Relaxed structures from a DFT study of SiHCH3 adsorbed on Si-terminated TaSi2(10-12)

They can include metastable forms and reference structures, such as a clean host or a free molecule. Learned potentials proposed many of the starting structures, and made any amorphous part.

A slab (CH4Si61Ta27), relaxed in rev-vdW-DF2 with the first 45 atoms held:
93
Lattice="14.3049 0 0 -4.6427 10.6756 0 0 0 25" pbc="T T F"
Si 10.787 1.638 6
Si 6.519 2.264 6.038
Si -0.298 5.197 6
Si 9.74 5.822 6.038
Si 2.923 8.755 6
Si -1.344 9.381 6.038
Si 13.721 0.529 6.488
Si 2.636 4.087 6.488
Si 5.857 7.646 6.488
Ta 8.317 0.564 6.88
Si 4.068 1.101 6.86
Ta 11.538 4.123 6.88
Si 7.289 4.66 6.86
Ta 0.454 7.681 6.88
Si 10.509 8.218 6.86
Ta 0.257 3.004 7.31
Ta 3.478 6.563 7.31
Ta 6.698 10.121 7.31
Ta 1.67 0.107 7.74
Ta 4.891 3.665 7.74
Ta 8.112 7.224 7.74
Si 9.069 3.049 7.759
Si -2.015 6.607 7.759
Si 1.205 10.166 7.759
Si 12.182 1.921 8.132
Si 1.098 5.48 8.132
Si 4.319 9.038 8.132
Si 6.761 2.045 8.581
Si 2.493 2.671 8.62
Si 9.981 5.604 8.581
Si 5.714 6.229 8.62
Si -1.103 9.162 8.581
Si 8.935 9.788 8.62
Si 9.695 0.936 9.069
Si -1.389 4.494 9.069
Si 1.831 8.053 9.069
Si 0.042 1.508 9.442
Si 3.263 5.067 9.442
Si 6.483 8.625 9.442
Ta 4.291 0.971 9.461
Ta 7.512 4.53 9.461
Ta 10.733 8.088 9.461
Ta 10.536 3.411 9.891
Ta -0.548 6.97 9.891
Ta 2.672 10.528 9.891
Ta 11.944 0.51 10.292
Ta 0.858 4.059 10.312
Si 8.269 6.999 10.313
Ta 4.089 7.628 10.301
Si -2.824 10.553 10.301
Si 5.058 3.453 10.361
Si 8.186 2.315 10.692
Si 11.403 5.885 10.695
Si 0.325 9.442 10.692
Si 2.763 2.469 11.165
Si 12.783 3.064 11.16
Si 5.955 6.019 11.215
Si 1.697 6.635 11.175
Si 4.908 10.192 11.165
Si 9.135 9.574 11.258
Si 5.631 1.369 11.723
Si 8.89 4.907 11.712
Si -2.217 8.461 11.714
Ta 0.304 1.395 12.04
Ta 3.503 4.955 12.04
Ta 6.721 8.525 12.034
Si 10.409 1.914 12.2
Si -0.696 5.5 12.192
Si 2.528 9.051 12.213
Ta 3.301 0.19 12.361
Ta 6.609 3.814 12.425
Ta 9.766 7.342 12.384
Ta 7.905 0.934 12.844
Ta 11.153 4.472 12.841
Ta 0.055 8.027 12.83
Si 12.226 0.286 12.932
Si 4.313 7.434 12.929
Si 1.126 3.832 12.962
Si 7.399 6.237 13.224
Si -3.717 9.747 13.244
Si 3.125 2.497 13.565
Si 12.838 2.698 13.57
Si 8.933 3.305 13.632
Si 1.667 6.193 13.598
Si -2.217 6.868 13.62
Si 4.933 9.818 13.578
Si 0.997 10.415 13.616
H 5.956 3.167 14.156
Si 4.717 4.21 14.214
C 4.691 4.793 16.001
H 5.263 5.729 16.09
H 3.659 4.979 16.33
H 5.145 4.04 16.66

A slab (CH4Si61Ta27), relaxed in rev-vdW-DF2 with the first 45 atoms held:
93
Lattice="14.3049 0 0 -4.6427 10.6756 0 0 0 25" pbc="T T F"
Si 10.787 1.638 6
Si 6.519 2.264 6.038
Si -0.298 5.197 6
Si 9.74 5.822 6.038
Si 2.923 8.755 6
Si -1.344 9.381 6.038
Si 13.721 0.529 6.488
Si 2.636 4.087 6.488
Si 5.857 7.646 6.488
Ta 8.317 0.564 6.88
Si 4.068 1.101 6.86
Ta 11.538 4.123 6.88
Si 7.289 4.66 6.86
Ta 0.454 7.681 6.88
Si 10.509 8.218 6.86
Ta 0.257 3.004 7.31
Ta 3.478 6.563 7.31
Ta 6.698 10.121 7.31
Ta 1.67 0.107 7.74
Ta 4.891 3.665 7.74
Ta 8.112 7.224 7.74
Si 9.069 3.049 7.759
Si -2.015 6.607 7.759
Si 1.205 10.166 7.759
Si 12.182 1.921 8.132
Si 1.098 5.48 8.132
Si 4.319 9.038 8.132
Si 6.761 2.045 8.581
Si 2.493 2.671 8.62
Si 9.981 5.604 8.581
Si 5.714 6.229 8.62
Si -1.103 9.162 8.581
Si 8.935 9.788 8.62
Si 9.695 0.936 9.069
Si -1.389 4.494 9.069
Si 1.831 8.053 9.069
Si 0.042 1.508 9.442
Si 3.263 5.067 9.442
Si 6.483 8.625 9.442
Ta 4.291 0.971 9.461
Ta 7.512 4.53 9.461
Ta 10.733 8.088 9.461
Ta 10.536 3.411 9.891
Ta -0.548 6.97 9.891
Ta 2.672 10.528 9.891
Ta 11.958 0.511 10.307
Si 5.047 3.442 10.308
Ta 0.865 4.06 10.288
Si 8.265 7.002 10.312
Ta 4.08 7.632 10.298
Si -2.81 10.568 10.307
Si 8.179 2.327 10.693
Si 11.393 5.872 10.69
Si 0.312 9.441 10.69
Si 12.768 3.08 11.168
Si 5.912 6.004 11.218
Si 1.7 6.637 11.169
Si 4.913 10.206 11.173
Si 2.708 2.463 11.251
Si 9.143 9.564 11.315
Si 5.661 1.367 11.71
Si 8.86 4.918 11.722
Si -2.243 8.474 11.756
Ta 0.282 1.44 12.006
Ta 3.511 4.962 12.027
Ta 6.713 8.523 12.018
Si 10.387 1.911 12.201
Si -0.648 5.457 12.175
Si 2.543 9.033 12.196
Ta 3.352 0.235 12.362
Ta 6.548 3.783 12.379
Ta 9.735 7.31 12.442
Ta 7.913 0.914 12.834
Ta 11.139 4.47 12.827
Ta 0.056 8.027 12.824
Si 1.141 3.81 12.932
Si 4.35 7.372 12.942
Si 12.188 0.266 12.957
Si 4.155 2.662 13.243
Si 7.262 6.218 13.239
Si -3.619 9.993 13.294
Si 12.761 2.644 13.577
Si 8.884 3.31 13.625
Si 1.671 6.191 13.566
Si 4.859 9.729 13.573
Si 1.014 10.415 13.604
Si -2.201 6.822 13.673
H 9.224 7.529 14.31
Si 10.595 8.264 14.807
C 10.231 8.248 16.648
H 9.287 8.775 16.848
H 10.145 7.21 17
H -3.263 8.746 17.197

A slab (CH4Si61Ta27), relaxed in rev-vdW-DF2 with the first 45 atoms held:
93
Lattice="14.3049 0 0 -4.6427 10.6756 0 0 0 25" pbc="T T F"
Si 10.787 1.638 6
Si 6.519 2.264 6.038
Si -0.298 5.197 6
Si 9.74 5.822 6.038
Si 2.923 8.755 6
Si -1.344 9.381 6.038
Si 13.721 0.529 6.488
Si 2.636 4.087 6.488
Si 5.857 7.646 6.488
Ta 8.317 0.564 6.88
Si 4.068 1.101 6.86
Ta 11.538 4.123 6.88
Si 7.289 4.66 6.86
Ta 0.454 7.681 6.88
Si 10.509 8.218 6.86
Ta 0.257 3.004 7.31
Ta 3.478 6.563 7.31
Ta 6.698 10.121 7.31
Ta 1.67 0.107 7.74
Ta 4.891 3.665 7.74
Ta 8.112 7.224 7.74
Si 9.069 3.049 7.759
Si -2.015 6.607 7.759
Si 1.205 10.166 7.759
Si 12.182 1.921 8.132
Si 1.098 5.48 8.132
Si 4.319 9.038 8.132
Si 6.761 2.045 8.581
Si 2.493 2.671 8.62
Si 9.981 5.604 8.581
Si 5.714 6.229 8.62
Si -1.103 9.162 8.581
Si 8.935 9.788 8.62
Si 9.695 0.936 9.069
Si -1.389 4.494 9.069
Si 1.831 8.053 9.069
Si 0.042 1.508 9.442
Si 3.263 5.067 9.442
Si 6.483 8.625 9.442
Ta 4.291 0.971 9.461
Ta 7.512 4.53 9.461
Ta 10.733 8.088 9.461
Ta 10.536 3.411 9.891
Ta -0.548 6.97 9.891
Ta 2.672 10.528 9.891
Ta 11.958 0.51 10.332
Si 5.042 3.44 10.31
Ta 0.864 4.066 10.298
Si 8.264 7.006 10.326
Ta 4.071 7.625 10.289
Si -2.805 10.567 10.312
Si 8.182 2.326 10.699
Si 11.399 5.884 10.7
Si 0.309 9.442 10.698
Si 12.762 3.088 11.18
Si 5.914 6.004 11.213
Si 1.689 6.631 11.165
Si 9.209 9.579 11.175
Si 4.92 10.197 11.177
Si 2.712 2.459 11.264
Si 5.646 1.356 11.713
Si 8.858 4.922 11.738
Si -2.237 8.461 11.758
Ta 0.29 1.442 12.001
Ta 3.505 4.965 12.022
Ta 6.748 8.518 12.078
Si 10.389 1.918 12.206
Si -0.679 5.482 12.195
Si 2.537 9.037 12.191
Ta 3.323 0.225 12.402
Ta 6.531 3.775 12.384
Ta 9.738 7.347 12.44
Ta 7.912 0.9 12.838
Ta 11.136 4.461 12.834
Ta 0.041 8.027 12.837
Si 1.116 3.835 12.941
Si 4.35 7.37 12.923
Si 12.257 0.346 12.967
Si 4.154 2.658 13.253
Si 7.231 6.182 13.258
Si -3.766 9.892 13.256
Si 12.772 2.662 13.607
Si 8.872 3.286 13.617
Si 1.674 6.201 13.566
Si -2.195 6.825 13.629
Si 4.876 9.733 13.588
Si 1.005 10.419 13.609
Si 8.454 8.851 14.117
H 9.254 7.287 14.27
C 8.07 8.925 15.958
H 7.473 9.821 16.182
H 7.497 8.034 16.256
H 9.002 8.961 16.54

A slab (CH4Si61Ta27), relaxed in rev-vdW-DF2 with the first 45 atoms held:
93
Lattice="14.3049 0 0 -4.6427 10.6756 0 0 0 25" pbc="T T F"
Si 10.787 1.638 6
Si 6.519 2.264 6.038
Si -0.298 5.197 6
Si 9.74 5.822 6.038
Si 2.923 8.755 6
Si -1.344 9.381 6.038
Si 13.721 0.529 6.488
Si 2.636 4.087 6.488
Si 5.857 7.646 6.488
Ta 8.317 0.564 6.88
Si 4.068 1.101 6.86
Ta 11.538 4.123 6.88
Si 7.289 4.66 6.86
Ta 0.454 7.681 6.88
Si 10.509 8.218 6.86
Ta 0.257 3.004 7.31
Ta 3.478 6.563 7.31
Ta 6.698 10.121 7.31
Ta 1.67 0.107 7.74
Ta 4.891 3.665 7.74
Ta 8.112 7.224 7.74
Si 9.069 3.049 7.759
Si -2.015 6.607 7.759
Si 1.205 10.166 7.759
Si 12.182 1.921 8.132
Si 1.098 5.48 8.132
Si 4.319 9.038 8.132
Si 6.761 2.045 8.581
Si 2.493 2.671 8.62
Si 9.981 5.604 8.581
Si 5.714 6.229 8.62
Si -1.103 9.162 8.581
Si 8.935 9.788 8.62
Si 9.695 0.936 9.069
Si -1.389 4.494 9.069
Si 1.831 8.053 9.069
Si 0.042 1.508 9.442
Si 3.263 5.067 9.442
Si 6.483 8.625 9.442
Ta 4.291 0.971 9.461
Ta 7.512 4.53 9.461
Ta 10.733 8.088 9.461
Ta 10.536 3.411 9.891
Ta -0.548 6.97 9.891
Ta 2.672 10.528 9.891
Ta 11.946 0.516 10.301
Si 5.046 3.443 10.309
Ta 0.866 4.071 10.306
Si 8.264 6.999 10.308
Ta 4.086 7.633 10.297
Si -2.812 10.561 10.308
Si 8.168 2.328 10.693
Si 11.391 5.878 10.736
Si 0.313 9.453 10.688
Si 12.783 3.08 11.166
Si 5.919 6.02 11.246
Si 1.699 6.631 11.157
Si 9.149 9.584 11.225
Si 4.916 10.19 11.166
Si 2.706 2.461 11.254
Si 5.639 1.367 11.717
Si 8.874 4.922 11.688
Si -2.228 8.48 11.735
Ta 0.293 1.413 12.028
Ta 3.513 4.966 12.023
Ta 6.729 8.521 12.017
Si 10.426 1.889 12.187
Si -0.683 5.477 12.184
Si 2.548 9.036 12.196
Ta 3.32 0.233 12.392
Ta 6.541 3.799 12.39
Ta 9.735 7.367 12.44
Ta 7.906 0.888 12.827
Ta 0.081 8.05 12.813
Si 12.231 0.222 12.946
Si 1.137 3.843 12.95
Ta 11.127 4.445 12.906
Si 4.353 7.372 12.941
Si -3.75 9.824 13.236
Si 4.127 2.671 13.252
Si 7.372 6.236 13.251
Si 8.82 3.216 13.521
Si 12.779 2.61 13.555
Si 1.72 6.234 13.559
Si 4.881 9.736 13.57
Si 1.004 10.428 13.609
Si -2.054 6.926 13.681
H 10.643 4.721 14.739
Si 10.244 6.306 14.699
C 9.956 6.49 16.547
H 9.061 5.917 16.831
H 9.784 7.55 16.779
H 10.815 6.123 17.124
